Relaxed crystal structures

K3MnCrO8 (R3m), relaxed in r2SCAN+rVV10:
{"group": "R3m", "cell": {"a": 5.684, "c": 20.994}, "sites": [["K", "3a", 0, 0, 0], ["K", "3a", 0, 0, 0.1948], ["K", "3a", 0, 0, 0.4054], ["Mn", "3a", 0, 0, 0.6072], ["Cr", "3a", 0, 0, 0.7928], ["O", "3a", 0, 0, 0.5315], ["O", "3a", 0, 0, 0.871], ["O", "9b", 0.1564, 0.8436, 0.7657], ["O", "9b", 0.1801, 0.8199, 0.2994]]}

KTaO2 (P63/mmc), relaxed in r2SCAN+rVV10:
{"group": "P6_3/mmc", "cell": {"a": 2.983, "c": 12.868}, "sites": [["K", "2a", 0, 0, 0], ["Ta", "2d", "1/3", "2/3", 0.75], ["O", "4f", "1/3", "2/3", 0.1497]]}

KLiNb2O4 (P-3m1), relaxed in r2SCAN+rVV10:
{"group": "P-3m1", "cell": {"a": 2.95, "c": 11.608}, "sites": [["K", "1a", 0, 0, 0], ["Li", "1b", 0, 0, 0.5], ["Nb", "2d", "1/3", "2/3", 0.7221], ["O", "2d", "1/3", "2/3", 0.1664], ["O", "2d", "1/3", "2/3", 0.3907]]}

KNaNb2O4 (P-3m1), relaxed in r2SCAN+rVV10:
{"group": "P-3m1", "cell": {"a": 2.976, "c": 12.122}, "sites": [["K", "1a", 0, 0, 0], ["Na", "1b", 0, 0, 0.5], ["Nb", "2d", "1/3", "2/3", 0.7349], ["O", "2d", "1/3", "2/3", 0.159], ["O", "2d", "1/3", "2/3", 0.3721]]}

KBaSbO4 (P4/nmm), relaxed in r2SCAN+rVV10:
{"group": "P4/nmm", "origin": 2, "cell": {"a": 4.054, "c": 13.343}, "sites": [["K", "2c", 0.25, 0.25, 0.9102], ["Ba", "2c", 0.25, 0.25, 0.6029], ["Sb", "2c", 0.25, 0.25, 0.2458], ["O", "4f", 0.75, 0.25, 0.2609], ["O", "2c", 0.25, 0.25, 0.105], ["O", "2c", 0.25, 0.25, 0.398]]}

KAlSiAs2 (P63mc), relaxed in r2SCAN+rVV10:
{"group": "P6_3mc", "cell": {"a": 3.877, "c": 18.746}, "sites": [["K", "2a", 0, 0, 0], ["As", "2b", "1/3", "2/3", 0.1252], ["Al", "2b", "1/3", "2/3", 0.6731], ["Si", "2b", "1/3", "2/3", 0.8061], ["As", "2b", "1/3", "2/3", 0.3632]]}

K2NaLiNb4O8 (P-3m1), relaxed in r2SCAN+rVV10:
{"group": "P-3m1", "cell": {"a": 2.963, "c": 23.739}, "sites": [["Li", "1a", 0, 0, 0], ["Na", "1b", 0, 0, 0.5], ["K", "2c", 0, 0, 0.2441], ["Nb", "2d", "1/3", "2/3", 0.8915], ["Nb", "2d", "1/3", "2/3", 0.3798], ["O", "2d", "1/3", "2/3", 0.0534], ["O", "2d", "1/3", "2/3", 0.1628], ["O", "2d", "1/3", "2/3", 0.6745], ["O", "2d", "1/3", "2/3", 0.5654]]}

K7Na7Ta2Nb12O28 (P-3), relaxed in r2SCAN+rVV10:
{"group": "P-3", "cell": {"a": 7.87, "c": 12.129}, "sites": [["K", "1a", 0, 0, 0], ["K", "6g", 0.2868, 0.8587, 0.0009], ["Na", "1b", 0, 0, 0.5], ["Na", "6g", 0.2868, 0.8588, 0.4994], ["Ta", "2d", "1/3", "2/3", 0.7348], ["Nb", "6g", 0.189, 0.2382, 0.7349], ["Nb", "6g", 0.4752, 0.0955, 0.7349], ["O", "2d", "1/3", "2/3", 0.1585], ["O", "6g", 0.1894, 0.2381, 0.1587], ["O", "6g", 0.4796, 0.0996, 0.1593], ["O", "2d", "1/3", "2/3", 0.3724], ["O", "6g", 0.1894, 0.2382, 0.3724], ["O", "6g", 0.4794, 0.0994, 0.3718]]}

K2NaLiNb4O8 (P3m1), relaxed in r2SCAN+rVV10:
{"group": "P3m1", "cell": {"a": 2.963, "c": 23.729}, "sites": [["Li", "1a", 0, 0, 0], ["K", "1a", 0, 0, 0.2442], ["K", "1a", 0, 0, 0.5155], ["Na", "1a", 0, 0, 0.7714], ["Nb", "1c", "2/3", "1/3", 0.1085], ["Nb", "1c", "2/3", "1/3", 0.3798], ["Nb", "1c", "2/3", "1/3", 0.6511], ["Nb", "1b", "1/3", "2/3", 0.8916], ["O", "1b", "1/3", "2/3", 0.0535], ["O", "1b", "1/3", "2/3", 0.163], ["O", "1b", "1/3", "2/3", 0.3254], ["O", "1b", "1/3", "2/3", 0.4342], ["O", "1b", "1/3", "2/3", 0.5967], ["O", "1b", "1/3", "2/3", 0.7059], ["O", "1c", "2/3", "1/3", 0.8368], ["O", "1c", "2/3", "1/3", 0.9466]]}
